Relaxed crystal structures

MgZnNi3O8 (R-3m), relaxed in r2SCAN+U:
{"group": "R-3m", "cell": {"a": 5.684, "c": 14.661}, "sites": [["Mg", "3a", 0, 0, 0], ["Zn", "3b", 0, 0, 0.5], ["Ni", "9d", 0.5, 0, 0.5], ["O", "6c", 0, 0, 0.2308], ["O", "18h", 0.1523, 0.8477, 0.0979]]}

MgZnNi3O8 (R-3m), relaxed in HSE06:
{"group": "R-3m", "cell": {"a": 5.664, "c": 14.756}, "sites": [["Mg", "3a", 0, 0, 0], ["Zn", "3b", 0, 0, 0.5], ["Ni", "9d", 0.5, 0, 0.5], ["O", "6c", 0, 0, 0.2295], ["O", "18h", 0.1512, 0.8488, 0.099]]}

LiNi3AlO8 (R-3m), relaxed in r2SCAN+U:
{"group": "R-3m", "cell": {"a": 5.582, "c": 13.613}, "sites": [["Al", "3a", 0, 0, 0], ["Li", "3b", 0, 0, 0.5], ["Ni", "9d", 0.5, 0, 0.5], ["O", "6c", 0, 0, 0.2361], ["O", "18h", 0.151, 0.849, 0.0897]]}
